Relaxed structures from a DFT study of an adatom of S on free-standing monolayer 1T-PtS2

They can include metastable forms and reference structures, such as a clean host or a free molecule. Learned potentials proposed many of the starting structures, and made any amorphous part.

A slab (Pt25S51, charge -1, net moment 1 μB), relaxed in HSE06:
76
Lattice="17.6268 0 0 -8.8134 15.2653 0 0 0 18" pbc="T T F"
S 5.302 1.022 6.801
S 8.798 1.022 6.8
S 1.826 1.054 6.775
S 12.27 1.057 6.769
S -0.002 4.067 6.825
S 3.537 4.08 6.801
S 7.05 4.07 6.798
S 10.564 4.081 6.799
S 14.105 4.067 6.824
S -1.762 7.122 6.809
S 1.765 7.123 6.812
S 5.285 7.108 6.8
S 8.817 7.108 6.799
S 12.338 7.123 6.811
S 7.051 10.099 6.771
S -3.526 10.178 6.809
S 0.002 10.178 6.81
S 3.528 10.182 6.825
S 10.575 10.181 6.824
S -5.292 13.23 6.825
S -1.762 13.232 6.812
S 1.768 13.23 6.825
S 15.865 1.006 6.876
S 5.301 13.237 6.877
S 8.804 13.236 6.876
Pt 3.536 0.004 8.036
Pt 7.051 0 8.036
Pt 10.566 0.005 8.034
Pt 1.772 3.06 8.036
Pt 5.291 3.054 8.028
Pt 8.811 3.055 8.027
Pt 12.33 3.06 8.034
Pt -3.525 6.107 8.038
Pt 0 6.107 8.039
Pt 3.526 6.106 8.036
Pt 7.051 6.103 8.027
Pt 10.576 6.106 8.035
Pt 5.287 9.148 8.034
Pt 8.815 9.148 8.034
Pt -5.287 9.159 8.038
Pt -1.762 9.159 8.034
Pt 1.763 9.159 8.039
Pt -3.524 12.212 8.039
Pt 0 12.212 8.039
Pt 0.044 0.025 8.074
Pt 14.057 0.028 8.073
Pt -1.762 3.055 8.066
Pt -7.048 12.211 8.066
Pt 3.525 12.212 8.066
Pt 7.053 12.16 8.073
S 3.534 2.04 9.255
S 7.051 2.036 9.256
S 10.568 2.041 9.253
S 0.024 2.061 9.284
S 14.077 2.062 9.283
S -1.763 5.104 9.271
S 1.762 5.098 9.269
S 5.289 5.088 9.256
S 8.813 5.088 9.255
S 12.339 5.098 9.267
S -3.522 8.143 9.261
S -0.003 8.143 9.261
S 3.518 8.137 9.268
S 7.051 8.132 9.253
S 10.585 8.137 9.268
S -5.274 11.186 9.271
S -1.762 11.191 9.261
S 1.75 11.187 9.271
S 5.279 11.16 9.283
S 8.825 11.159 9.283
S -3.517 14.242 9.269
S -0.008 14.243 9.268
S 7.055 14.249 9.297
S -7.016 14.255 9.284
S 3.491 14.257 9.283
S 7.069 14.255 11.231

A slab (Pt25S51, charge -2), relaxed in r2SCAN+rVV10:
76
Lattice="17.6178 0 0 -8.8089 15.2574 0 0 0 18" pbc="T T F"
S 11.956 1.235 6.571
S 8.746 1.034 6.825
S 10.526 4.116 6.825
S 5.286 1.04 6.884
S 0.019 4.046 6.937
S 3.51 4.069 6.932
S 7.007 4.093 6.876
S 14.117 4.051 6.861
S -1.741 7.11 6.88
S 1.774 7.114 6.917
S 5.279 7.134 6.932
S 8.79 7.11 6.884
S 12.326 7.124 6.883
S -3.515 10.168 6.893
S 0.02 10.161 6.88
S 3.554 10.168 6.937
S -1.767 13.228 6.883
S 1.79 13.214 6.861
S 15.913 0.927 7.041
S 1.769 1.009 6.972
S 7.058 10.171 6.972
S 10.572 10.189 6.967
S -5.299 13.215 6.967
S 5.393 13.22 7.041
S 8.824 13.215 7.11
Pt 10.542 0.027 8.04
Pt 12.295 3.064 8.04
Pt 7.042 0.003 8.127
Pt 14.071 0.014 8.109
Pt 8.79 3.063 8.08
Pt 10.566 6.108 8.127
Pt 14.1 6.089 8.11
Pt -1.747 9.147 8.128
Pt 0.016 12.21 8.11
Pt 1.76 3.043 8.204
Pt 15.852 3.025 8.163
Pt 5.28 3.056 8.154
Pt 0.003 6.094 8.154
Pt 3.522 6.105 8.176
Pt 7.042 6.107 8.154
Pt -5.267 9.144 8.157
Pt 8.825 9.135 8.179
Pt 1.772 9.158 8.154
Pt 5.293 9.162 8.204
Pt -3.505 12.197 8.157
Pt 3.545 12.224 8.163
Pt -5.26 15.254 8.179
Pt -7.015 12.189 8.276
Pt 7.092 12.19 8.342
Pt -8.771 15.228 8.342
S 10.553 2.046 9.282
S 14.015 2.017 9.291
S 3.5 14.319 9.291
S 3.547 2.029 9.428
S 7.059 2.034 9.362
S -1.777 5.089 9.378
S 1.756 5.095 9.425
S 5.287 5.086 9.415
S 8.816 5.077 9.362
S 12.345 5.076 9.357
S -3.501 8.117 9.372
S 0 8.138 9.387
S 3.514 8.14 9.426
S 7.064 8.121 9.428
S 10.601 8.13 9.418
S -5.217 11.151 9.445
S -1.732 11.181 9.372
S 1.752 11.202 9.378
S -3.501 14.219 9.418
S 0.016 14.236 9.357
S -0.008 2.063 9.476
S 8.865 11.108 9.526
S 5.257 11.182 9.477
S -6.948 14.233 9.525
S 7.325 14.081 9.864
S 8.39 13.466 11.429

A slab (Pt25S51, charge -2), relaxed in r2SCAN+rVV10:
76
Lattice="17.6178 0 0 -8.8089 15.2574 0 0 0 18" pbc="T T F"
S 3.897 4.284 6.57
S 7.108 4.082 6.822
S 5.328 7.165 6.822
S 5.255 1.005 6.86
S 8.812 1.019 6.881
S 10.569 4.088 6.883
S -1.783 7.095 6.938
S 1.736 7.1 6.861
S 8.848 7.142 6.874
S 12.345 7.118 6.932
S -3.538 10.163 6.917
S -0.023 10.158 6.88
S 3.527 10.173 6.881
S 7.064 10.16 6.883
S 10.575 10.183 6.932
S -5.318 13.217 6.937
S -1.785 13.209 6.879
S 1.751 13.217 6.892
S 1.652 1.012 7.041
S 12.344 1.007 6.967
S -0.059 3.976 7.042
S 14.085 4.058 6.973
S 5.282 13.238 6.966
S 8.796 13.22 6.972
S 15.839 1.008 7.11
Pt 5.312 3.076 8.037
Pt 3.558 6.114 8.038
Pt 7.029 0.001 8.109
Pt 1.785 3.065 8.109
Pt 8.812 3.052 8.125
Pt 7.064 6.112 8.076
Pt 1.754 9.138 8.109
Pt 5.287 9.157 8.125
Pt -0.017 12.196 8.126
Pt 3.5 0.016 8.164
Pt 12.304 3.046 8.18
Pt 0.002 6.074 8.164
Pt 10.573 6.105 8.153
Pt 14.093 6.091 8.205
Pt -1.767 9.143 8.154
Pt -5.286 9.154 8.176
Pt 8.812 9.156 8.152
Pt -3.536 12.207 8.154
Pt 3.503 12.193 8.156
Pt 7.028 12.184 8.179
Pt 10.56 12.211 8.204
Pt 1.74 15.246 8.156
Pt 15.817 3.019 8.343
Pt 5.252 15.238 8.276
Pt 8.762 15.239 8.342
S 3.546 2.112 9.29
S 1.84 5.067 9.291
S 5.302 5.095 9.279
S 7.029 2.028 9.355
S 10.546 2.01 9.417
S 8.794 5.083 9.36
S 12.306 5.078 9.428
S -3.52 8.144 9.426
S 0.014 8.139 9.378
S 3.509 8.125 9.355
S 7.037 8.126 9.36
S 10.567 8.135 9.414
S -5.278 11.189 9.426
S -1.764 11.188 9.387
S 1.737 11.166 9.371
S 5.252 11.179 9.417
S 8.79 11.17 9.428
S -0.032 14.23 9.371
S 3.453 14.199 9.444
S -3.515 14.251 9.377
S 13.993 2.025 9.526
S -1.756 5.113 9.478
S -7.021 14.231 9.477
S 6.989 14.157 9.525
S -0.279 1.873 9.864
S 16.276 1.258 11.43

A slab (Pt25S51, charge +2), relaxed in HSE06:
76
Lattice="17.6268 0 0 -8.8134 15.2653 0 0 0 18" pbc="T T F"
S 7.051 4.069 6.738
S 5.28 7.136 6.744
S 8.823 7.136 6.745
S 1.741 0.988 6.813
S 5.281 1.013 6.758
S 8.821 1.013 6.758
S 12.362 0.987 6.813
S -0.021 4.038 6.815
S 14.123 4.038 6.815
S 3.506 4.059 6.765
S 10.597 4.059 6.766
S -1.762 7.108 6.787
S 1.75 7.115 6.767
S 12.353 7.115 6.767
S -3.518 10.167 6.78
S -0.007 10.166 6.78
S 3.513 10.198 6.755
S 7.051 10.228 6.767
S 10.589 10.198 6.755
S -5.281 13.223 6.781
S -1.762 13.217 6.773
S 1.756 13.223 6.781
S 5.277 13.227 6.794
S 8.824 13.228 6.795
S 15.864 0.97 6.855
Pt 7.051 0 7.982
Pt 1.771 3.042 8.018
Pt 12.332 3.041 8.019
Pt 5.292 3.054 7.975
Pt 8.811 3.054 7.975
Pt 0.002 6.096 8.01
Pt 3.527 6.104 7.978
Pt 7.051 6.11 7.959
Pt 10.576 6.104 7.978
Pt 14.1 6.096 8.01
Pt -1.762 9.147 8.008
Pt 1.762 9.154 7.99
Pt 5.297 9.175 7.956
Pt 8.806 9.176 7.957
Pt 12.34 9.154 7.99
Pt -7.03 12.212 8.014
Pt -3.517 12.203 8.003
Pt -0.008 12.203 8.003
Pt 3.505 12.212 8.014
Pt 7.05 12.204 8.008
Pt -5.27 15.262 8.004
Pt 1.745 15.262 8.004
Pt 15.865 3.031 8.075
Pt -8.782 15.235 8.097
Pt 5.258 15.234 8.098
S 3.552 2.036 9.229
S 7.051 2.044 9.199
S 10.55 2.036 9.229
S -1.762 5.086 9.242
S 1.783 5.082 9.223
S 5.302 5.092 9.192
S 8.801 5.091 9.192
S 12.319 5.082 9.223
S -3.537 8.132 9.224
S 0.012 8.132 9.224
S 3.556 8.149 9.186
S 7.051 8.148 9.188
S 10.546 8.149 9.186
S -5.282 11.182 9.225
S -1.762 11.186 9.231
S 1.757 11.182 9.224
S 5.286 11.202 9.237
S 8.815 11.202 9.237
S -3.513 14.251 9.216
S -0.012 14.251 9.216
S 0.032 2.026 9.285
S 14.071 2.025 9.285
S -7.005 14.229 9.275
S 3.48 14.228 9.276
S 7.052 14.415 9.367
S 7.053 14.492 11.262

A slab (Pt25S51, charge +2), relaxed in HSE06:
76
Lattice="17.6268 0 0 -8.8134 15.2653 0 0 0 18" pbc="T T F"
S 7.038 4.041 6.942
S 10.59 4.04 6.943
S 8.814 7.101 6.923
S 1.759 1.011 7.047
S 8.814 0.972 7.007
S -0.001 4.079 7.011
S 3.508 4.074 6.992
S 14.119 4.073 6.994
S 5.27 7.141 6.98
S 12.358 7.14 6.981
S -1.758 7.151 7.026
S 1.758 7.152 7.026
S 7.028 10.198 7.024
S 10.599 10.198 7.024
S 5.227 0.971 7.071
S 12.402 0.97 7.074
S 15.868 1.008 7.053
S -3.525 10.213 7.075
S 0 10.199 7.072
S 3.525 10.214 7.076
S -1.788 13.216 7.078
S 1.788 13.216 7.079
S 8.814 13.162 7.05
S -5.335 13.253 7.159
S 5.334 13.255 7.163
Pt 0.002 0.001 8.229
Pt 8.814 3.046 8.18
Pt -1.762 3.072 8.244
Pt 1.763 3.072 8.241
Pt 5.29 3.059 8.207
Pt 12.337 3.059 8.21
Pt -3.523 6.113 8.224
Pt 0 6.121 8.242
Pt 3.523 6.113 8.223
Pt 7.049 6.09 8.163
Pt 10.578 6.089 8.164
Pt 8.813 9.106 8.183
Pt 7.042 0.009 8.26
Pt 10.584 0.008 8.262
Pt 3.538 0.053 8.346
Pt 5.286 9.147 8.252
Pt 12.341 9.147 8.252
Pt -1.763 9.169 8.28
Pt 1.763 9.17 8.28
Pt 7.088 12.144 8.35
Pt 10.539 12.144 8.35
Pt -3.54 12.218 8.334
Pt -0.001 12.221 8.298
Pt 3.539 12.218 8.336
Pt 14.088 0.052 8.355
S 7.061 2.069 9.448
S 10.565 2.069 9.449
S 5.305 5.08 9.41
S 8.813 5.076 9.381
S 12.321 5.08 9.412
S 7.069 8.09 9.414
S 10.558 8.09 9.414
S 0.002 2.039 9.467
S 3.532 2.098 9.502
S 14.094 2.1 9.507
S -1.767 5.097 9.459
S 1.767 5.097 9.458
S -3.536 8.124 9.475
S 0 8.136 9.489
S 3.536 8.124 9.475
S 8.813 11.046 9.509
S -5.296 11.147 9.55
S -1.762 11.2 9.524
S 1.76 11.2 9.525
S -0.001 14.292 9.483
S 5.297 11.147 9.551
S -3.529 14.282 9.552
S 3.526 14.281 9.556
S -7.265 14.109 9.662
S 7.268 14.113 9.658
S 8.814 14.002 11.077

A slab (Pt25S51, charge +1, net moment 1 μB), relaxed in HSE06:
76
Lattice="17.6268 0 0 -8.8134 15.2653 0 0 0 18" pbc="T T F"
S 1.752 1.009 6.824
S 5.284 1.016 6.789
S 8.818 1.016 6.788
S 12.352 1.008 6.824
S -0.011 4.068 6.825
S 3.516 4.075 6.791
S 7.051 4.078 6.774
S 10.586 4.075 6.791
S 14.114 4.068 6.825
S -1.762 7.126 6.824
S 1.754 7.13 6.809
S 5.285 7.139 6.789
S 8.817 7.14 6.789
S 12.348 7.131 6.809
S -3.523 10.177 6.823
S -0.002 10.177 6.823
S 3.521 10.193 6.819
S 7.051 10.219 6.836
S 10.582 10.193 6.82
S -5.291 13.225 6.822
S -1.762 13.224 6.808
S 1.767 13.225 6.821
S 5.287 13.228 6.849
S 8.815 13.228 6.849
S 15.864 1.012 6.852
Pt 3.538 0.006 8.032
Pt 7.051 0.005 8.017
Pt 10.564 0.006 8.031
Pt 1.771 3.06 8.034
Pt 5.291 3.06 8.006
Pt 8.811 3.059 8.005
Pt 12.332 3.059 8.033
Pt -3.525 6.109 8.043
Pt 0.001 6.109 8.044
Pt 3.527 6.111 8.018
Pt 7.051 6.11 8.005
Pt 10.575 6.111 8.018
Pt -5.286 9.161 8.042
Pt -1.762 9.16 8.048
Pt 1.761 9.161 8.041
Pt 5.289 9.162 8.029
Pt 8.813 9.162 8.029
Pt -3.521 12.214 8.042
Pt -0.003 12.214 8.042
Pt 0.035 0.011 8.087
Pt 14.068 0.011 8.088
Pt -1.762 3.058 8.068
Pt -7.04 12.214 8.064
Pt 3.516 12.213 8.064
Pt 7.051 12.191 8.085
S 3.544 2.047 9.25
S 7.051 2.047 9.23
S 10.559 2.046 9.249
S 5.296 5.091 9.231
S 8.806 5.09 9.231
S 3.539 8.141 9.247
S 10.563 8.141 9.247
S 0.023 2.054 9.292
S 14.079 2.054 9.292
S -1.762 5.095 9.276
S 1.777 5.09 9.252
S 12.325 5.089 9.252
S -3.53 8.141 9.268
S 0.005 8.141 9.268
S 7.051 8.133 9.25
S -5.279 11.194 9.275
S -1.762 11.2 9.269
S 1.755 11.194 9.275
S 5.278 11.181 9.295
S 8.824 11.181 9.295
S -7.02 14.256 9.293
S -3.518 14.261 9.252
S -0.006 14.261 9.251
S 3.495 14.255 9.292
S 7.053 14.326 9.285
S 7.052 14.218 11.226

A slab (Pt25S51), relaxed in HSE06:
76
Lattice="17.6268 0 0 -8.8134 15.2653 0 0 0 18" pbc="T T F"
S 12.324 1.031 7.143
S 14.084 4.08 7.143
S 8.796 1.044 7.167
S 10.533 4.097 7.165
S -1.741 7.114 7.194
S 12.309 7.128 7.167
S -3.515 10.181 7.224
S 0.026 10.163 7.215
S -1.76 13.221 7.224
S 1.783 13.219 7.193
S 5.227 1.03 7.31
S 15.892 1.003 7.272
S 0.043 4.041 7.307
S 6.996 4.083 7.264
S 1.782 7.107 7.267
S 5.28 7.13 7.295
S 8.777 7.168 7.264
S 3.551 10.17 7.267
S 10.537 10.227 7.31
S 5.337 13.21 7.306
S 3.487 4.025 7.365
S 7.072 10.235 7.364
S -5.27 13.221 7.396
S 1.708 0.913 7.624
S 8.878 13.332 7.624
Pt 7.074 0.003 8.438
Pt 10.568 0.012 8.386
Pt 14.053 0.019 8.449
Pt 8.801 3.064 8.423
Pt 12.311 3.071 8.369
Pt 15.825 3.088 8.449
Pt 10.561 6.114 8.423
Pt 14.089 6.109 8.386
Pt -5.278 9.14 8.438
Pt -1.745 9.145 8.43
Pt 0.023 12.206 8.43
Pt 5.279 3.048 8.55
Pt 0 6.106 8.473
Pt 3.522 6.102 8.526
Pt 7.041 6.114 8.504
Pt 1.773 9.155 8.471
Pt 5.291 9.166 8.526
Pt 8.814 9.172 8.55
Pt -3.468 12.181 8.51
Pt 3.527 12.214 8.473
Pt 1.743 3.045 8.647
Pt 7.049 12.236 8.646
Pt -6.97 12.172 8.688
Pt -5.212 15.218 8.688
Pt 17.464 0.095 8.843
S 10.573 2.044 9.608
S 14.036 2.075 9.629
S 12.331 5.09 9.608
S -3.515 8.117 9.634
S 0.028 14.253 9.634
S 7.09 2.022 9.693
S -1.81 5.119 9.654
S 8.826 5.083 9.678
S -0.004 8.144 9.677
S 3.519 8.147 9.724
S 10.609 8.117 9.693
S -1.698 11.159 9.68
S 1.76 11.199 9.677
S 3.476 14.275 9.654
S 1.744 5.135 9.763
S 5.295 5.095 9.756
S 7.05 8.135 9.756
S -5.171 11.075 9.763
S 5.24 11.19 9.763
S -3.362 14.209 9.763
S 3.558 2.036 9.865
S -0.144 2.215 9.863
S 8.83 11.168 9.865
S 6.825 14.285 9.863
S -6.362 13.852 10.208
S -7.981 14.787 10.857

A slab (Pt25S51, charge +1, net moment 1 μB), relaxed in HSE06:
76
Lattice="17.6268 0 0 -8.8134 15.2653 0 0 0 18" pbc="T T F"
S 1.738 1.01 6.848
S 5.248 1.001 6.826
S 8.786 0.997 6.792
S 12.324 0.997 6.788
S 15.874 0.987 6.834
S -0.009 4.058 6.819
S 3.493 4.06 6.821
S 7.021 4.057 6.789
S 10.556 4.057 6.774
S 14.09 4.056 6.788
S -1.779 7.118 6.81
S 1.738 7.116 6.824
S 5.257 7.117 6.809
S 8.788 7.118 6.789
S 12.321 7.12 6.791
S -3.548 10.178 6.827
S -0.024 10.166 6.826
S 3.498 10.164 6.824
S 7.022 10.172 6.822
S 10.549 10.182 6.825
S -1.797 13.211 6.827
S 1.738 13.209 6.81
S 5.273 13.207 6.819
S 8.786 13.218 6.848
S -5.318 13.222 6.854
Pt 8.794 3.042 8.006
Pt 12.316 3.041 8.005
Pt 15.84 3.041 8.027
Pt 5.273 3.05 8.032
Pt -0.024 6.096 8.042
Pt 3.502 6.098 8.043
Pt 7.029 6.094 8.018
Pt 10.554 6.09 8.006
Pt 14.079 6.093 8.019
Pt -1.786 9.147 8.045
Pt 1.738 9.148 8.05
Pt 5.262 9.145 8.043
Pt 8.786 9.135 8.032
Pt 12.315 9.139 8.034
Pt -0.023 12.201 8.045
Pt 3.5 12.2 8.042
Pt -1.78 15.258 8.035
Pt 1.741 15.254 8.019
Pt 5.265 15.254 8.028
Pt 3.526 0.013 8.089
Pt 17.583 0.001 8.082
Pt 1.743 3.051 8.063
Pt -3.547 12.199 8.07
Pt 7.021 12.193 8.064
Pt 10.543 12.167 8.089
S 10.556 2.031 9.232
S 14.068 2.029 9.249
S -1.796 5.066 9.247
S 8.797 5.073 9.231
S 12.311 5.07 9.231
S 3.506 14.25 9.247
S -0.033 2.04 9.292
S 3.521 2.048 9.293
S 7.043 2.035 9.251
S 1.74 5.085 9.275
S 5.277 5.077 9.252
S -3.558 8.118 9.253
S -0.029 8.127 9.27
S 3.504 8.128 9.27
S 7.033 8.119 9.252
S 10.551 8.11 9.25
S -5.309 11.155 9.294
S -1.783 11.181 9.278
S 1.739 11.189 9.27
S 5.258 11.178 9.276
S 8.778 11.154 9.293
S -7.012 14.199 9.286
S -3.524 14.247 9.294
S -0.018 14.249 9.253
S 7.009 14.237 9.293
S -7.112 14.258 11.226

A slab (Pt25S51, charge -1, net moment 1 μB), relaxed in HSE06:
76
Lattice="17.6268 0 0 -8.8134 15.2653 0 0 0 18" pbc="T T F"
S 14.078 4.076 7.149
S 12.332 1.035 7.157
S 8.814 1.057 7.159
S 10.538 4.102 7.178
S -1.751 7.109 7.181
S 12.298 7.126 7.179
S -3.526 10.181 7.214
S 0.024 10.167 7.201
S -1.736 13.234 7.197
S 1.784 13.231 7.182
S 5.245 1.046 7.292
S 15.886 0.993 7.289
S 0.036 4.031 7.3
S 7.005 4.079 7.257
S 1.777 7.102 7.253
S 5.277 7.126 7.299
S 8.779 7.162 7.274
S 3.546 10.171 7.268
S 5.329 13.219 7.315
S -5.131 13.319 7.28
S 3.488 4.02 7.36
S 7.058 10.231 7.399
S 10.507 10.224 7.364
S 1.708 0.902 7.628
S 8.866 13.296 7.687
Pt 7.085 0.01 8.419
Pt 10.572 0.015 8.388
Pt 8.804 3.068 8.428
Pt 12.313 3.072 8.383
Pt 10.558 6.118 8.441
Pt 14.085 6.11 8.388
Pt -1.75 9.146 8.414
Pt 12.344 9.145 8.447
Pt 0.027 12.208 8.417
Pt 14.054 0.016 8.471
Pt 5.282 3.053 8.546
Pt 15.824 3.084 8.453
Pt -0.005 6.102 8.461
Pt 3.514 6.097 8.52
Pt 7.033 6.109 8.51
Pt 1.764 9.151 8.461
Pt 5.275 9.159 8.54
Pt -3.454 12.194 8.479
Pt 3.517 12.212 8.476
Pt 1.741 3.037 8.642
Pt 8.791 9.167 8.587
Pt -6.957 12.169 8.726
Pt 7.024 12.221 8.685
Pt -5.189 15.227 8.67
Pt 17.465 0.083 8.861
S 10.574 2.044 9.62
S 14.039 2.079 9.646
S 12.335 5.093 9.623
S -3.506 8.119 9.63
S 0.03 14.251 9.623
S 7.09 2.023 9.687
S -1.808 5.121 9.651
S 8.817 5.083 9.689
S -0.012 8.14 9.662
S 3.496 8.136 9.725
S 10.605 8.122 9.711
S -5.14 11.098 9.74
S -1.694 11.153 9.669
S 1.751 11.187 9.678
S -3.344 14.213 9.736
S 3.469 14.268 9.663
S 1.735 5.133 9.754
S 5.28 5.099 9.763
S 7.02 8.118 9.778
S 5.203 11.175 9.784
S 3.558 2.051 9.867
S -0.14 2.218 9.864
S 6.824 14.279 9.887
S 8.656 11.08 9.98
S -6.326 13.859 10.183
S -7.932 14.817 10.851

A slab (Pt25S51, charge -2), relaxed in HSE06:
76
Lattice="17.6268 0 0 -8.8134 15.2653 0 0 0 18" pbc="T T F"
S -4.872 13.486 7.104
S 12.352 1.037 7.232
S 8.851 1.079 7.192
S 14.075 4.07 7.211
S -1.76 7.101 7.216
S 12.284 7.125 7.25
S -3.538 10.178 7.238
S 0.028 10.171 7.233
S 1.792 13.246 7.224
S -1.693 13.251 7.195
S 5.274 1.072 7.297
S 0.028 4.021 7.339
S 7.021 4.077 7.3
S 10.55 4.114 7.25
S 1.772 7.098 7.29
S 3.547 10.17 7.339
S 15.886 0.971 7.372
S 3.492 4.019 7.397
S 5.277 7.129 7.369
S 8.784 7.169 7.358
S 5.334 13.223 7.401
S 7.042 10.225 7.533
S 10.462 10.247 7.515
S 1.699 0.891 7.665
S 8.861 13.236 7.851
Pt 7.106 0.021 8.424
Pt 10.583 0.019 8.444
Pt 14.084 6.112 8.441
Pt -1.756 9.149 8.438
Pt 8.814 3.075 8.484
Pt 12.32 3.075 8.457
Pt 15.827 3.076 8.512
Pt -0.011 6.097 8.497
Pt 10.558 6.126 8.526
Pt 1.754 9.146 8.507
Pt -5.289 9.16 8.509
Pt -3.424 12.22 8.453
Pt 0.035 12.212 8.451
Pt 3.506 12.209 8.545
Pt 14.059 0.011 8.564
Pt 5.289 3.057 8.584
Pt 3.505 6.091 8.569
Pt 7.026 6.105 8.577
Pt 5.255 9.149 8.636
Pt 1.741 3.028 8.676
Pt 8.756 9.157 8.726
Pt -5.157 15.241 8.653
Pt -6.949 12.161 8.835
Pt 6.99 12.2 8.827
Pt 17.473 0.068 8.943
S 7.091 2.019 9.718
S 10.577 2.046 9.688
S 14.047 2.085 9.725
S -1.804 5.122 9.698
S 12.345 5.098 9.696
S -3.495 8.126 9.67
S -0.025 8.136 9.696
S -5.102 11.141 9.74
S -1.697 11.151 9.694
S 1.741 11.171 9.738
S -3.322 14.223 9.716
S 0.028 14.253 9.653
S 3.459 14.261 9.738
S 1.725 5.126 9.792
S 5.266 5.102 9.824
S 8.809 5.081 9.761
S 3.463 8.118 9.791
S 10.613 8.128 9.802
S 3.555 2.052 9.902
S -0.127 2.221 9.917
S 6.984 8.086 9.879
S 5.15 11.16 9.887
S 6.83 14.284 9.994
S -6.271 13.858 10.168
S 8.372 10.929 10.254
S -7.843 14.849 10.896

A slab (Pt25S51, charge -2), relaxed in HSE06:
76
Lattice="17.6268 0 0 -8.8134 15.2653 0 0 0 18" pbc="T T F"
S 11.929 1.255 6.571
S 8.738 1.038 6.848
S 10.521 4.126 6.848
S 5.284 1.042 6.915
S 7.003 4.099 6.905
S 14.124 4.054 6.882
S -1.74 7.111 6.9
S 1.777 7.116 6.944
S 8.791 7.116 6.915
S 12.331 7.127 6.903
S -3.517 10.172 6.912
S 0.022 10.164 6.9
S -1.769 13.236 6.903
S 1.789 13.219 6.882
S 1.766 1.008 7.007
S 0.022 4.046 6.966
S 3.509 4.071 6.965
S 5.28 7.139 6.965
S 3.558 10.171 6.966
S 7.061 10.179 7.007
S 10.576 10.192 6.991
S -5.301 13.223 6.991
S 15.929 0.924 7.078
S 5.402 13.221 7.078
S 8.831 13.22 7.142
Pt 10.536 0.032 8.032
Pt 12.292 3.072 8.032
Pt 7.043 0.003 8.131
Pt 14.082 0.012 8.122
Pt 8.789 3.068 8.083
Pt 10.57 6.111 8.131
Pt 14.107 6.092 8.11
Pt -1.747 9.151 8.126
Pt 0.015 12.215 8.11
Pt 1.76 3.044 8.216
Pt 15.857 3.026 8.169
Pt 5.28 3.058 8.165
Pt 0.002 6.097 8.158
Pt 3.522 6.108 8.187
Pt 7.043 6.111 8.165
Pt -5.269 9.148 8.158
Pt 8.83 9.141 8.189
Pt 1.772 9.162 8.158
Pt 5.295 9.167 8.216
Pt -3.505 12.202 8.158
Pt 3.546 12.233 8.169
Pt -5.263 15.26 8.189
Pt -7.015 12.192 8.281
Pt 7.104 12.191 8.359
Pt -8.768 15.23 8.359
S 10.555 2.048 9.255
S 14.01 2.028 9.266
S 12.351 5.087 9.34
S 0.008 14.238 9.34
S 3.487 14.331 9.266
S 3.547 2.028 9.42
S 7.062 2.034 9.35
S -1.781 5.094 9.359
S 1.754 5.099 9.415
S 5.288 5.089 9.407
S 8.82 5.08 9.35
S -3.501 8.121 9.351
S -0.003 8.143 9.369
S 3.512 8.145 9.415
S 7.068 8.127 9.42
S 10.61 8.133 9.401
S -5.215 11.152 9.426
S -1.733 11.184 9.351
S 1.749 11.208 9.359
S -3.5 14.223 9.401
S -0.011 2.066 9.467
S 8.879 11.11 9.516
S 5.257 11.189 9.467
S -6.944 14.234 9.516
S 7.357 14.071 9.865
S 8.412 13.461 11.429

A slab (Pt25S51, charge -1, net moment 1 μB), relaxed in HSE06:
76
Lattice="17.6268 0 0 -8.8134 15.2653 0 0 0 18" pbc="T T F"
S 12.201 1.098 6.715
S 1.803 1.024 6.842
S 5.307 1.022 6.818
S 8.797 1.021 6.799
S 3.535 4.067 6.844
S 7.047 4.073 6.816
S 10.566 4.084 6.799
S 14.126 4.051 6.832
S -1.738 7.107 6.826
S 1.784 7.112 6.843
S 5.296 7.118 6.844
S 8.82 7.106 6.818
S 12.354 7.113 6.821
S 7.066 10.139 6.842
S -3.502 10.164 6.823
S 0.027 10.164 6.826
S 10.596 10.169 6.848
S -5.271 13.217 6.848
S -1.745 13.223 6.821
S 1.792 13.219 6.832
S 15.892 0.963 6.927
S 0.019 4.048 6.858
S 3.555 10.173 6.858
S 5.35 13.234 6.927
S 8.843 13.213 6.911
Pt 10.568 0.006 8.024
Pt 8.816 3.052 8.028
Pt 12.33 3.058 8.024
Pt -3.507 6.092 8.047
Pt 10.588 6.1 8.045
Pt -1.739 9.146 8.048
Pt 0.022 12.204 8.047
Pt -1.751 15.258 8.045
Pt 14.066 0.021 8.087
Pt -1.752 3.033 8.086
Pt 1.78 3.042 8.081
Pt 5.301 3.048 8.056
Pt 0.016 6.093 8.065
Pt 3.539 6.099 8.073
Pt 7.062 6.098 8.056
Pt -5.262 9.144 8.055
Pt 8.838 9.137 8.06
Pt 1.783 9.152 8.065
Pt 5.307 9.15 8.081
Pt -7.015 12.192 8.102
Pt -3.499 12.198 8.055
Pt 3.549 12.213 8.086
Pt 7.1 12.181 8.134
Pt -8.762 15.239 8.134
Pt -5.256 15.256 8.06
S 10.572 2.038 9.244
S 0.024 2.033 9.322
S 3.554 2.022 9.292
S 7.067 2.026 9.268
S 14.064 2.054 9.274
S -1.754 5.088 9.286
S 1.775 5.083 9.302
S 5.305 5.079 9.291
S 8.83 5.079 9.268
S 12.354 5.088 9.273
S -3.5 8.127 9.273
S 0.015 8.133 9.282
S 3.536 8.134 9.302
S 7.077 8.124 9.292
S 10.607 8.128 9.285
S 8.863 11.139 9.326
S -5.239 11.167 9.296
S -1.737 11.18 9.273
S 1.768 11.188 9.286
S 5.302 11.176 9.323
S -6.978 14.233 9.326
S -3.498 14.228 9.285
S 0.008 14.235 9.273
S 3.491 14.271 9.274
S 7.225 14.147 9.456
S 7.813 13.808 11.285
